Relaxed point defects in Al7Te7Sb3 (R3)

Each is one defect in a periodic cell, named by the atoms that it adds and removes. Nearby atoms may have rearranged, and its site needn't be the most stable one. Unless it was free, the lattice is the bulk crystal's, which may come from another functional.

Sb in place of one Te atom (Al28Sb13Te27, charge +1), relaxed in r2SCAN+rVV10:
68
Lattice="-7.3215 -12.6812 0 -14.643 0 0 0 -8.4541 -11.9753" pbc="T T T"
Te -7.29 -12.662 -11.745
Sb -14.542 -16.806 -11.587
Al -14.133 -19.37 -10.81
Al -16.999 -16.02 -10.797
Al -14.652 -8.465 -10.683
Te -11.503 -19.514 -10.62
Te -18.411 -18.258 -10.622
Al -12.671 -15.179 -10.61
Te -13.953 -12.862 -10.536
Al -6.11 -17.02 -10.212
Al -11.673 -11.502 -10.192
Al -4.154 -9.481 -10.213
Te -7.887 -18.837 -9.52
Te -16.344 -10.104 -9.483
Te -12.361 -9.06 -9.509
Sb -6.393 -15.082 -8.399
Sb -9.852 -12.312 -8.428
Sb -5.729 -10.671 -8.423
Te -7.783 -6.691 -8.303
Te -16.595 -15.231 -8.249
Te -12.261 -16.065 -8.146
Al -14.697 -16.899 -7.309
Al -18.907 -16.106 -7.189
Al -11.788 -13.617 -7.165
Al -5.921 -8.312 -7.215
Al -12.764 -9.959 -7.001
Al -16.902 -9.298 -6.98
Al -14.267 -6.101 -7.004
Te -14.09 -12.277 -6.785
Te -3.602 -6.993 -6.79
Te -11.592 -6.103 -6.769
Sb -8.191 -16.46 -6.578
Sb -18.306 -11.535 -6.573
Sb -10.11 -10.075 -6.606
Te -14.642 -8.459 -5.76
Te -7.322 -12.704 -5.602
Al -6.913 -15.136 -4.662
Al -9.642 -11.84 -4.681
Al -5.467 -11.065 -4.676
Te -6.656 -8.691 -4.654
Al -7.416 -4.253 -4.744
Te -18.907 -15.364 -4.602
Te -11.117 -14.041 -4.606
Al -4.389 -7.315 -4.255
Al -13.458 -12.795 -4.243
Al -11.525 -5.333 -4.225
Te -5.132 -4.884 -3.566
Te -15.227 -14.619 -3.536
Te -9.063 -5.911 -3.475
Sb -13.736 -10.882 -2.373
Sb -17.211 -8.036 -2.421
Te -19.578 -11.837 -2.193
Te -9.254 -10.99 -2.193
Sb -12.952 -6.513 -2.163
Te -15.134 -2.523 -2.165
Al -7.34 -12.677 -1.276
Al -11.558 -11.863 -1.184
Al -19.13 -9.407 -1.187
Al -13.248 -4.07 -1.094
Al -5.496 -5.742 -1.046
Al -9.532 -5.006 -0.975
Al -6.895 -1.876 -1.035
Te -6.775 -8.069 -0.797
Te -10.933 -2.749 -0.787
Te -4.24 -1.839 -0.803
Sb -17.495 -5.756 -0.666
Sb -15.532 -12.283 -0.594
Sb -10.791 -7.271 -0.403

Sb in place of one Te atom (Al28Sb13Te27, charge +3), loosely relaxed in r2SCAN+rVV10:
68
Lattice="-7.3215 -12.6812 0 -14.643 0 0 0 -8.4541 -11.9753" pbc="T T T"
Te -7.205 -12.622 -11.684
Al -13.963 -18.973 -10.673
Te -18.369 -18.331 -10.654
Al -12.738 -15.571 -10.664
Al -14.663 -8.507 -10.704
Al -17.335 -15.946 -10.633
Te -14.011 -13.19 -10.562
Te -11.375 -19.407 -10.514
Al -6.091 -17.023 -10.188
Al -11.745 -11.697 -10.145
Al -4.152 -9.43 -10.149
Te -12.395 -9.214 -9.564
Te -7.809 -18.875 -9.512
Te -16.353 -10.122 -9.481
Sb -6.395 -15.081 -8.382
Sb -9.868 -12.396 -8.401
Sb -5.789 -10.627 -8.436
Te -7.776 -6.563 -8.275
Te -16.663 -15.171 -8.215
Te -12.299 -16.111 -8.098
Al -14.721 -16.81 -7.187
Al -11.843 -13.632 -7.155
Al -5.948 -8.268 -7.234
Al -18.949 -16.127 -7.147
Al -12.783 -9.967 -7.018
Al -16.924 -9.29 -6.972
Al -14.243 -6.12 -6.981
Te -14.17 -12.273 -6.818
Te -3.621 -6.974 -6.791
Te -11.549 -6.146 -6.83
Sb -10.126 -10.097 -6.653
Sb -8.202 -16.496 -6.582
Sb -18.362 -11.51 -6.593
Te -14.641 -8.477 -5.755
Te -7.345 -12.746 -5.59
Al -6.926 -15.188 -4.653
Al -9.656 -11.828 -4.701
Al -5.52 -11.034 -4.706
Te -6.775 -8.667 -4.709
Te -18.91 -15.41 -4.563
Al -7.425 -4.054 -4.586
Te -11.226 -13.974 -4.547
Al -13.556 -12.734 -4.322
Al -4.547 -7.279 -4.325
Al -11.401 -5.367 -4.331
Te -5.093 -4.818 -3.535
Te -9.001 -5.838 -3.388
Te -15.314 -14.426 -3.328
Sb -17.356 -8.165 -2.601
Te -19.578 -11.883 -2.242
Te -9.149 -10.956 -2.226
Sb -13.543 -10.901 -2.244
Sb -12.784 -6.441 -2.202
Te -15.16 -2.565 -2.147
Al -7.316 -12.712 -1.287
Al -19.176 -9.484 -1.211
Al -11.332 -11.768 -1.03
Al -5.427 -5.725 -1.033
Al -13.297 -4.084 -1.038
Sb -14.51 -8.494 -0.946
Al -9.475 -5.031 -0.853
Al -6.869 -1.748 -0.859
Te -6.737 -8.034 -0.767
Sb -17.327 -5.921 -0.783
Te -4.216 -1.732 -0.757
Te -10.956 -2.825 -0.704
Sb -15.432 -12.023 -0.424
Sb -10.728 -7.376 -0.433

Sb in place of one Te atom (Al28Sb13Te27, charge +4, atomic moments summing to 0.4 μB), loosely relaxed in r2SCAN+rVV10:
68
Lattice="-7.3215 -12.6812 0 -14.643 0 0 0 -8.4541 -11.9753" pbc="T T T"
Te -7.277 -12.661 -11.695
Al -14.125 -19.321 -10.653
Al -14.657 -8.472 -10.701
Te -18.356 -18.341 -10.562
Al -12.586 -15.209 -10.577
Te -14.035 -13.022 -10.561
Te -11.506 -19.397 -10.546
Al -17.376 -15.932 -10.492
Al -6.107 -17.026 -10.162
Al -11.704 -11.6 -10.158
Al -4.172 -9.435 -10.154
Te -7.862 -18.854 -9.514
Te -16.358 -10.097 -9.508
Te -12.384 -9.143 -9.546
Sb -6.388 -15.051 -8.388
Sb -9.84 -12.355 -8.418
Sb -5.769 -10.65 -8.411
Te -7.8 -6.668 -8.206
Te -12.267 -16.092 -8.133
Te -16.619 -15.176 -8.113
Al -14.681 -16.88 -7.215
Al -11.801 -13.61 -7.161
Al -5.901 -8.309 -7.177
Al -18.958 -16.098 -7.12
Al -12.753 -9.949 -7.007
Al -16.892 -9.314 -6.985
Al -14.271 -6.099 -6.982
Te -14.135 -12.262 -6.857
Te -3.566 -6.971 -6.811
Te -11.576 -6.117 -6.834
Sb -8.211 -16.46 -6.597
Sb -18.314 -11.543 -6.606
Sb -10.097 -10.076 -6.643
Te -14.635 -8.469 -5.759
Te -7.325 -12.71 -5.584
Al -6.94 -15.162 -4.662
Al -9.645 -11.814 -4.696
Al -5.442 -11.074 -4.688
Te -11.183 -13.988 -4.569
Te -6.615 -8.676 -4.612
Al -7.343 -4.181 -4.621
Te -18.927 -15.373 -4.546
Al -13.538 -12.802 -4.38
Al -11.403 -5.327 -4.351
Al -4.398 -7.247 -4.341
Te -5.017 -4.838 -3.478
Te -15.275 -14.538 -3.439
Te -9.009 -5.899 -3.436
Sb -17.338 -8.072 -2.378
Sb -13.608 -11.001 -2.305
Sb -12.874 -6.363 -2.284
Te -19.545 -11.907 -2.206
Te -9.188 -10.941 -2.209
Te -15.203 -2.517 -2.165
Al -7.327 -12.684 -1.282
Sb -14.554 -8.519 -1.283
Al -11.382 -11.8 -1.056
Al -19.155 -9.55 -1.1
Al -13.332 -4.011 -1.071
Al -5.444 -5.734 -0.982
Al -9.521 -5.053 -0.931
Al -6.918 -1.83 -0.942
Te -6.71 -8.07 -0.761
Te -4.266 -1.76 -0.758
Te -10.957 -2.817 -0.744
Sb -17.369 -5.831 -0.578
Sb -15.547 -12.146 -0.527
Sb -10.861 -7.383 -0.505

Sb in place of one Te atom (Al28Sb13Te27, charge +2, atomic moments summing to 0.5 μB), relaxed in r2SCAN+rVV10:
68
Lattice="-7.3215 -12.6812 0 -14.643 0 0 0 -8.4541 -11.9753" pbc="T T T"
Sb -14.493 -17.087 -11.906
Te -7.249 -12.719 -11.716
Al -16.942 -16.238 -10.937
Al -12.621 -15.371 -10.781
Te -18.463 -18.358 -10.669
Al -14.685 -8.493 -10.699
Te -13.957 -13.063 -10.629
Al -14.119 -19.384 -10.469
Te -11.48 -19.492 -10.444
Al -6.12 -17.026 -10.245
Al -11.707 -11.618 -10.202
Al -4.136 -9.491 -10.135
Te -12.395 -9.157 -9.57
Te -7.865 -18.862 -9.522
Te -16.331 -10.155 -9.469
Te -16.572 -15.294 -8.421
Sb -6.399 -15.082 -8.44
Sb -9.881 -12.33 -8.397
Sb -5.774 -10.658 -8.401
Te -12.217 -16.044 -8.215
Te -7.801 -6.638 -8.047
Al -14.625 -16.762 -7.278
Al -18.883 -16.098 -7.279
Al -11.851 -13.592 -7.158
Al -5.922 -8.325 -7.131
Al -12.779 -9.933 -7.032
Al -16.899 -9.299 -6.973
Al -14.241 -6.086 -7.009
Te -14.177 -12.237 -6.797
Te -3.61 -6.998 -6.77
Te -11.568 -6.087 -6.835
Sb -8.174 -16.455 -6.592
Sb -18.342 -11.526 -6.567
Sb -10.129 -10.041 -6.642
Te -14.631 -8.447 -5.768
Te -7.385 -12.694 -5.594
Te -18.854 -15.273 -4.711
Al -6.876 -15.128 -4.696
Al -9.677 -11.764 -4.672
Al -5.505 -11.077 -4.667
Al -7.315 -3.99 -4.697
Te -6.7 -8.704 -4.605
Te -11.283 -13.879 -4.529
Al -13.608 -12.61 -4.255
Al -4.452 -7.293 -4.259
Al -11.421 -5.232 -4.323
Te -8.947 -5.737 -3.553
Te -5.057 -4.81 -3.556
Te -15.281 -14.43 -3.351
Sb -17.25 -8.133 -2.537
Sb -12.893 -6.426 -2.386
Te -19.604 -11.893 -2.206
Te -9.267 -10.956 -2.163
Te -15.139 -2.538 -2.211
Sb -13.846 -10.855 -1.983
Al -7.366 -12.704 -1.287
Al -19.159 -9.456 -1.237
Al -13.25 -4.087 -1.161
Al -5.432 -5.762 -1.061
Al -11.505 -11.769 -0.996
Al -9.483 -5.021 -1.023
Al -6.879 -1.883 -0.864
Te -6.766 -8.061 -0.828
Te -10.923 -2.794 -0.77
Te -4.235 -1.757 -0.756
Sb -17.404 -5.889 -0.745
Sb -10.765 -7.323 -0.633
Sb -15.574 -12.35 -0.235

Te in place of one Al atom (Al27Sb12Te29, charge +1), relaxed in r2SCAN+rVV10:
68
Lattice="-7.3215 -12.6812 0 -14.643 0 0 0 -8.4541 -11.9753" pbc="T T T"
Te -7.328 -12.705 -11.861
Te -14.676 -16.921 -11.295
Al -14.686 -8.468 -10.657
Al -14.296 -19.473 -10.588
Al -17.075 -15.939 -10.603
Al -12.649 -15.314 -10.622
Te -13.892 -12.967 -10.559
Te -11.641 -19.572 -10.547
Te -18.481 -18.192 -10.547
Al -6.215 -16.986 -10.197
Al -11.652 -11.527 -10.208
Al -4.176 -9.554 -10.178
Te -7.966 -18.838 -9.515
Te -16.347 -10.165 -9.494
Te -12.361 -9.076 -9.545
Sb -6.658 -15.051 -8.393
Sb -9.752 -12.165 -8.424
Sb -5.661 -10.878 -8.381
Te -16.957 -14.875 -8.166
Te -11.828 -15.974 -8.133
Te -7.899 -7.117 -8.072
Te -14.61 -16.907 -7.499
Al -19.143 -15.957 -7.153
Al -11.635 -13.502 -7.121
Al -5.875 -8.572 -7.101
Al -12.765 -9.928 -7.036
Al -16.87 -9.351 -6.991
Al -14.321 -6.084 -7.011
Te -14.004 -12.291 -6.807
Te -3.651 -7.1 -6.796
Te -11.663 -5.953 -6.82
Sb -8.298 -16.501 -6.476
Sb -18.234 -11.585 -6.463
Sb -10.135 -10.002 -6.535
Te -14.635 -8.463 -5.784
Te -7.343 -12.694 -5.519
Al -7.323 -4.234 -4.691
Te -18.991 -15.249 -4.583
Al -6.998 -15.146 -4.584
Te -11.08 -13.985 -4.56
Al -9.631 -11.766 -4.597
Al -5.417 -11.147 -4.569
Te -6.633 -8.787 -4.558
Al -13.42 -12.728 -4.218
Al -4.356 -7.411 -4.228
Al -11.575 -5.221 -4.242
Te -15.218 -14.583 -3.62
Te -9.076 -5.884 -3.64
Te -5.023 -4.913 -3.641
Sb -13.737 -10.812 -2.374
Sb -17.172 -8.143 -2.421
Sb -13.096 -6.459 -2.42
Te -19.582 -11.882 -2.075
Te -9.283 -10.971 -2.094
Te -15.183 -2.531 -2.081
Al -7.376 -12.69 -1.234
Al -13.245 -4.125 -1.154
Al -11.623 -11.854 -1.142
Al -19.128 -9.413 -1.145
Al -5.443 -5.756 -1.082
Al -9.587 -5.101 -1.075
Al -6.953 -1.86 -1.055
Te -6.782 -8.056 -0.812
Te -10.923 -2.801 -0.806
Te -4.293 -1.844 -0.788
Sb -10.971 -7.356 -0.665
Sb -17.434 -5.842 -0.691
Sb -15.563 -12.239 -0.616

Te in place of one Al atom (Al27Sb12Te29, charge +3), relaxed in r2SCAN+rVV10:
68
Lattice="-7.3215 -12.6812 0 -14.643 0 0 0 -8.4541 -11.9753" pbc="T T T"
Te -7.335 -12.689 -11.863
Te -14.709 -16.925 -11.261
Al -14.657 -8.44 -10.71
Al -14.336 -19.487 -10.562
Al -17.068 -15.893 -10.554
Al -12.699 -15.305 -10.61
Te -13.918 -12.953 -10.553
Te -11.676 -19.548 -10.523
Te -18.457 -18.158 -10.507
Al -11.664 -11.535 -10.264
Al -6.199 -16.979 -10.226
Al -4.181 -9.527 -10.236
Te -7.978 -18.821 -9.578
Te -16.334 -10.163 -9.6
Te -12.319 -9.052 -9.622
Sb -9.754 -12.281 -8.517
Sb -5.695 -10.882 -8.473
Sb -6.603 -15.02 -8.433
Te -11.969 -15.957 -8.074
Te -16.862 -14.9 -8.006
Te -7.955 -7.188 -8.014
Te -14.661 -16.985 -7.339
Al -19.149 -15.994 -7.102
Al -11.676 -13.473 -7.089
Al -12.757 -9.861 -7.13
Al -16.785 -9.381 -7.101
Al -5.845 -8.6 -7.096
Al -14.354 -6.103 -7.08
Te -13.996 -12.213 -6.792
Te -3.611 -7.164 -6.774
Te -11.696 -5.971 -6.793
Sb -10.102 -10.127 -6.672
Sb -8.27 -16.472 -6.557
Sb -18.26 -11.597 -6.613
Te -14.619 -8.461 -5.819
Te -7.326 -12.719 -5.551
Al -7.04 -15.16 -4.569
Al -9.555 -11.751 -4.575
Al -5.378 -11.246 -4.572
Te -6.557 -8.865 -4.553
Te -19.033 -15.279 -4.549
Te -11.076 -13.919 -4.545
Al -7.333 -4.246 -4.549
Al -13.442 -12.685 -4.188
Al -4.313 -7.423 -4.183
Al -11.585 -5.259 -4.201
Te -15.241 -14.555 -3.619
Te -9.083 -5.937 -3.603
Te -4.991 -4.918 -3.634
Sb -17.108 -8.076 -2.359
Sb -13.109 -6.499 -2.381
Sb -13.789 -10.773 -2.348
Te -19.516 -11.883 -2.069
Te -9.282 -10.919 -2.092
Te -15.214 -2.52 -2.075
Al -7.349 -12.665 -1.293
Al -13.27 -4.135 -1.158
Al -11.651 -11.806 -1.138
Al -19.073 -9.386 -1.129
Al -5.428 -5.728 -1.061
Al -9.596 -5.117 -1.048
Al -6.986 -1.836 -1.048
Te -6.744 -8.044 -0.83
Te -10.937 -2.816 -0.842
Te -4.322 -1.806 -0.831
Sb -15.607 -12.226 -0.596
Sb -10.98 -7.364 -0.605
Sb -17.427 -5.774 -0.619

Te in place of one Al atom (Al27Sb12Te29, charge -1), relaxed in r2SCAN+rVV10:
68
Lattice="-7.3215 -12.6812 0 -14.643 0 0 0 -8.4541 -11.9753" pbc="T T T"
Te -7.337 -12.715 -11.848
Te -14.711 -16.912 -11.317
Te -11.616 -19.603 -10.571
Al -14.274 -19.446 -10.598
Al -17.068 -15.866 -10.636
Al -12.659 -15.334 -10.572
Te -13.857 -12.941 -10.563
Al -14.649 -8.438 -10.606
Te -18.499 -18.112 -10.531
Al -6.254 -16.946 -10.164
Al -11.619 -11.497 -10.16
Al -4.14 -9.587 -10.166
Te -7.966 -18.825 -9.469
Te -16.307 -10.147 -9.458
Te -12.334 -9.048 -9.489
Te -11.598 -15.972 -8.331
Sb -6.756 -15.049 -8.337
Te -17.027 -14.631 -8.307
Sb -9.717 -12.017 -8.346
Sb -5.52 -10.99 -8.336
Te -7.877 -7.324 -8.189
Te -15.37 -17.112 -7.35
Al -11.528 -13.633 -7.261
Al -19.12 -15.844 -7.223
Al -5.858 -8.639 -7.163
Al -12.751 -9.979 -6.989
Al -16.849 -9.31 -6.957
Al -14.274 -6.064 -6.966
Te -11.636 -5.866 -6.854
Te -13.926 -12.363 -6.848
Te -3.676 -7.096 -6.829
Sb -8.301 -16.536 -6.36
Sb -10.167 -9.934 -6.38
Sb -18.124 -11.555 -6.325
Te -14.607 -8.459 -5.771
Te -7.313 -12.683 -5.49
Al -7.485 -4.294 -4.777
Te -18.921 -15.216 -4.613
Al -6.927 -15.14 -4.564
Te -11.036 -14.062 -4.626
Al -9.65 -11.815 -4.588
Te -6.641 -8.79 -4.602
Al -5.399 -11.122 -4.533
Al -13.367 -12.813 -4.275
Al -4.392 -7.39 -4.267
Al -11.55 -5.193 -4.262
Te -5.137 -4.919 -3.704
Te -15.198 -14.619 -3.627
Te -9.115 -5.923 -3.534
Sb -17.208 -8.135 -2.466
Sb -13.15 -6.374 -2.474
Sb -13.669 -10.877 -2.437
Te -9.266 -11.01 -2.08
Te -15.13 -2.484 -2.059
Te -19.565 -11.851 -2.031
Al -7.344 -12.667 -1.183
Al -11.596 -11.906 -1.147
Al -19.139 -9.371 -1.131
Al -5.479 -5.744 -1.136
Al -13.217 -4.093 -1.137
Al -6.948 -1.881 -1.071
Al -9.634 -5.138 -1.013
Te -6.809 -8.051 -0.8
Sb -17.466 -5.822 -0.766
Te -10.895 -2.786 -0.77
Te -4.277 -1.893 -0.782
Sb -11.095 -7.352 -0.695
Sb -15.504 -12.231 -0.649

Te in place of one Al atom (Al27Sb12Te29, charge -3), relaxed in r2SCAN+rVV10:
68
Lattice="-7.3215 -12.6812 0 -14.643 0 0 0 -8.4541 -11.9753" pbc="T T T"
Te -7.214 -12.734 -11.822
Te -14.648 -16.864 -11.361
Al -17.072 -15.833 -10.926
Te -11.604 -19.59 -10.576
Al -14.282 -19.387 -10.552
Te -18.345 -18.18 -10.647
Al -14.617 -8.415 -10.575
Al -12.677 -15.322 -10.472
Te -13.879 -12.93 -10.507
Al -6.013 -16.941 -10.105
Al -11.631 -11.522 -10.101
Al -4.144 -9.572 -10.135
Te -7.831 -18.782 -9.449
Te -16.301 -10.11 -9.446
Te -12.331 -9.074 -9.425
Te -17.854 -14.134 -9.222
Sb -5.561 -10.983 -8.351
Sb -9.763 -12.152 -8.303
Te -8.025 -7.32 -8.313
Te -11.852 -16.059 -8.153
Sb -6.297 -15.225 -8.104
Al -6.062 -8.611 -7.297
Al -18.439 -15.923 -7.163
Al -11.62 -13.69 -7.186
Te -15.746 -16.156 -7.066
Al -16.915 -9.315 -6.952
Al -12.799 -10.027 -6.932
Te -3.775 -7.135 -6.927
Al -14.174 -6.076 -6.918
Te -14.004 -12.402 -6.798
Te -11.543 -6.063 -6.724
Sb -18.169 -11.583 -6.36
Sb -10.189 -10.025 -6.375
Sb -8.235 -16.605 -6.319
Te -14.656 -8.479 -5.771
Te -7.336 -12.765 -5.486
Al -7.623 -4.2 -4.765
Te -6.768 -8.833 -4.679
Te -11.059 -14.099 -4.569
Al -9.645 -11.871 -4.555
Al -5.462 -11.126 -4.599
Te -18.879 -15.26 -4.509
Al -21.512 -15.218 -4.544
Al -4.53 -7.432 -4.408
Al -13.393 -12.842 -4.231
Al -11.533 -5.228 -4.208
Te -5.224 -4.943 -3.848
Te -9.095 -5.92 -3.455
Te -15.172 -14.607 -3.426
Sb -17.302 -8.317 -2.746
Sb -13.62 -10.858 -2.452
Sb -13.079 -6.401 -2.365
Te -19.604 -11.88 -2.099
Te -9.238 -11.029 -2.059
Te -15.096 -2.518 -2.026
Al -5.394 -5.743 -1.251
Al -7.328 -12.701 -1.155
Al -19.133 -9.422 -1.192
Sb -17.367 -5.944 -1.174
Al -11.582 -11.899 -1.136
Al -13.176 -4.101 -1.068
Al -6.895 -1.833 -0.951
Al -9.553 -5.094 -0.943
Te -6.724 -8.026 -0.733
Te -10.863 -2.769 -0.688
Te -4.226 -1.883 -0.745
Sb -15.44 -12.162 -0.625
Sb -11.012 -7.293 -0.536

Te in place of one Al atom (Al27Sb12Te29, charge -5), relaxed in r2SCAN+rVV10:
68
Lattice="-7.3215 -12.6812 0 -14.643 0 0 0 -8.4541 -11.9753" pbc="T T T"
Te -7.23 -12.594 -11.888
Te -14.708 -16.886 -11.513
Al -14.304 -19.337 -10.719
Al -17.014 -16.08 -10.66
Te -11.648 -19.495 -10.608
Te -18.568 -18.228 -10.566
Al -14.603 -8.417 -10.583
Al -12.364 -15.342 -10.495
Te -13.808 -13.05 -10.498
Al -6.237 -16.921 -10.157
Al -4.225 -9.469 -10.205
Te -9.813 -14.473 -9.99
Al -11.461 -11.763 -9.998
Te -16.383 -10.084 -9.517
Te -12.345 -9.165 -9.519
Te -7.958 -18.779 -9.448
Sb -5.757 -10.738 -8.392
Sb -6.445 -14.98 -8.327
Te -7.957 -6.905 -8.253
Te -16.634 -15.248 -8.163
Sb -9.707 -11.764 -8.083
Te -12.448 -16.211 -8.017
Al -14.759 -17.061 -7.331
Al -5.999 -8.387 -7.202
Al -18.957 -15.977 -7.111
Al -12.729 -10.04 -7.003
Al -16.848 -9.347 -6.982
Al -14.292 -5.991 -6.929
Te -14.225 -12.136 -6.779
Te -3.675 -7.081 -6.811
Te -11.622 -5.946 -6.755
Sb -8.219 -16.359 -6.482
Sb -18.294 -11.526 -6.518
Sb -10.293 -9.605 -6.101
Te -14.664 -8.38 -5.836
Te -7.365 -12.619 -5.479
Al -7.504 -4.331 -4.76
Al -9.807 -11.774 -4.695
Te -11.077 -13.994 -4.58
Al -5.457 -11.057 -4.616
Te -6.695 -8.699 -4.623
Te -18.904 -15.197 -4.549
Al -6.919 -15.053 -4.549
Al -13.361 -12.782 -4.409
Al -4.416 -7.351 -4.256
Al -11.545 -5.19 -4.156
Te -15.156 -14.612 -3.648
Te -5.125 -4.9 -3.648
Te -9.129 -5.863 -3.371
Sb -13.433 -6.261 -2.634
Sb -13.685 -10.891 -2.488
Sb -17.242 -8.124 -2.447
Te -19.606 -11.806 -2.106
Te -9.232 -10.959 -2.106
Te -15.083 -2.451 -2.038
Al -7.382 -12.617 -1.166
Al -11.566 -11.822 -1.206
Al -6.866 -1.844 -1.152
Al -19.19 -9.362 -1.148
Al -5.461 -5.674 -1.099
Al -13.211 -4.154 -1.05
Sb -11.423 -7.476 -0.993
Te -6.814 -7.989 -0.769
Te -4.211 -1.788 -0.796
Sb -15.487 -12.261 -0.674
Te -10.884 -2.923 -0.676
Sb -17.473 -5.87 -0.647
Al -9.757 -5.37 -0.585

Te in place of one Al atom (Al27Sb12Te29, charge +2, atomic moments summing to 0.5 μB), relaxed in r2SCAN+rVV10:
68
Lattice="-7.3215 -12.6812 0 -14.643 0 0 0 -8.4541 -11.9753" pbc="T T T"
Te -7.333 -12.692 -11.863
Te -14.7 -16.925 -11.261
Al -14.665 -8.445 -10.698
Al -14.328 -19.488 -10.571
Al -17.069 -15.905 -10.56
Al -12.683 -15.312 -10.601
Te -13.911 -12.96 -10.553
Te -11.669 -19.554 -10.534
Te -18.463 -18.169 -10.519
Al -6.199 -16.979 -10.211
Al -11.662 -11.536 -10.238
Al -4.183 -9.534 -10.217
Te -7.968 -18.826 -9.554
Te -16.341 -10.155 -9.567
Te -12.337 -9.064 -9.595
Sb -9.755 -12.239 -8.477
Sb -6.61 -15.031 -8.413
Sb -5.68 -10.886 -8.442
Te -11.92 -15.968 -8.08
Te -16.895 -14.882 -8.06
Te -7.932 -7.188 -8.042
Te -14.645 -16.978 -7.413
Al -19.138 -15.981 -7.116
Al -11.666 -13.482 -7.102
Al -12.756 -9.886 -7.094
Al -16.82 -9.374 -7.063
Al -5.853 -8.6 -7.103
Al -14.342 -6.085 -7.051
Te -14.003 -12.237 -6.8
Te -3.626 -7.142 -6.79
Te -11.682 -5.966 -6.802
Sb -18.247 -11.597 -6.56
Sb -10.115 -10.077 -6.616
Sb -8.289 -16.476 -6.534
Te -14.626 -8.459 -5.814
Te -7.328 -12.709 -5.536
Te -19.023 -15.276 -4.555
Al -7.029 -15.158 -4.58
Te -11.082 -13.939 -4.552
Al -9.585 -11.756 -4.587
Al -5.383 -11.208 -4.577
Te -6.572 -8.836 -4.556
Al -7.329 -4.247 -4.616
Al -13.438 -12.696 -4.204
Al -4.317 -7.416 -4.204
Al -11.583 -5.254 -4.213
Te -15.233 -14.569 -3.627
Te -9.079 -5.918 -3.613
Te -5.003 -4.918 -3.637
Sb -13.776 -10.783 -2.363
Sb -17.127 -8.089 -2.376
Sb -13.104 -6.49 -2.389
Te -19.537 -11.879 -2.074
Te -9.285 -10.935 -2.097
Te -15.202 -2.522 -2.078
Al -7.358 -12.669 -1.274
Al -13.266 -4.136 -1.154
Al -11.645 -11.815 -1.143
Al -19.084 -9.395 -1.133
Al -5.432 -5.734 -1.068
Al -9.593 -5.114 -1.055
Al -6.978 -1.844 -1.059
Te -6.749 -8.047 -0.82
Te -10.937 -2.816 -0.825
Te -4.317 -1.812 -0.819
Sb -15.592 -12.229 -0.612
Sb -10.979 -7.361 -0.615
Sb -17.432 -5.793 -0.634

Te in place of one Al atom (Al27Sb12Te29, charge -2, atomic moments summing to 0.6 μB), relaxed in r2SCAN+rVV10:
68
Lattice="-7.3215 -12.6812 0 -14.643 0 0 0 -8.4541 -11.9753" pbc="T T T"
Te -7.251 -12.736 -11.814
Te -14.671 -16.862 -11.384
Al -17.074 -15.831 -10.853
Te -11.595 -19.559 -10.57
Te -18.368 -18.169 -10.621
Al -14.633 -8.443 -10.605
Al -14.265 -19.355 -10.538
Al -12.681 -15.326 -10.495
Te -13.881 -12.934 -10.529
Al -4.151 -9.541 -10.152
Al -6.072 -16.976 -10.135
Al -11.631 -11.534 -10.132
Te -7.859 -18.814 -9.465
Te -16.32 -10.12 -9.453
Te -12.342 -9.087 -9.458
Te -17.548 -14.173 -8.974
Sb -5.614 -10.91 -8.371
Sb -9.767 -12.18 -8.339
Te -11.852 -16.066 -8.177
Sb -6.311 -15.225 -8.154
Te -7.942 -7.096 -8.181
Al -18.513 -16.03 -7.193
Al -11.623 -13.7 -7.2
Al -6.003 -8.542 -7.233
Te -15.703 -16.48 -7.127
Al -12.786 -10.031 -6.963
Al -16.905 -9.312 -6.958
Te -3.721 -7.098 -6.887
Al -14.22 -6.1 -6.93
Te -14.004 -12.405 -6.798
Te -11.591 -6.114 -6.733
Sb -8.225 -16.568 -6.386
Sb -18.228 -11.542 -6.387
Sb -10.166 -10.033 -6.438
Te -14.648 -8.506 -5.767
Te -7.326 -12.746 -5.512
Te -6.748 -8.794 -4.65
Al -7.595 -4.201 -4.696
Te -18.84 -15.289 -4.577
Al -21.487 -15.202 -4.595
Te -11.062 -14.086 -4.579
Al -9.64 -11.861 -4.587
Al -5.477 -11.108 -4.583
Al -4.494 -7.409 -4.365
Al -13.386 -12.817 -4.227
Al -11.543 -5.256 -4.216
Te -5.202 -4.921 -3.795
Te -15.207 -14.571 -3.46
Te -9.101 -5.934 -3.458
Sb -17.273 -8.246 -2.665
Sb -13.663 -10.863 -2.41
Sb -13.102 -6.411 -2.379
Te -19.59 -11.875 -2.099
Te -9.248 -11.022 -2.087
Te -15.079 -2.516 -2.083
Al -7.335 -12.701 -1.188
Al -19.129 -9.412 -1.182
Al -5.435 -5.749 -1.212
Al -11.584 -11.884 -1.133
Sb -17.409 -5.89 -1.056
Al -13.182 -4.104 -1.09
Al -9.581 -5.106 -0.951
Al -6.905 -1.855 -0.963
Te -6.752 -8.05 -0.759
Te -4.237 -1.872 -0.755
Te -10.871 -2.773 -0.719
Sb -15.459 -12.201 -0.565
Sb -11.029 -7.314 -0.564
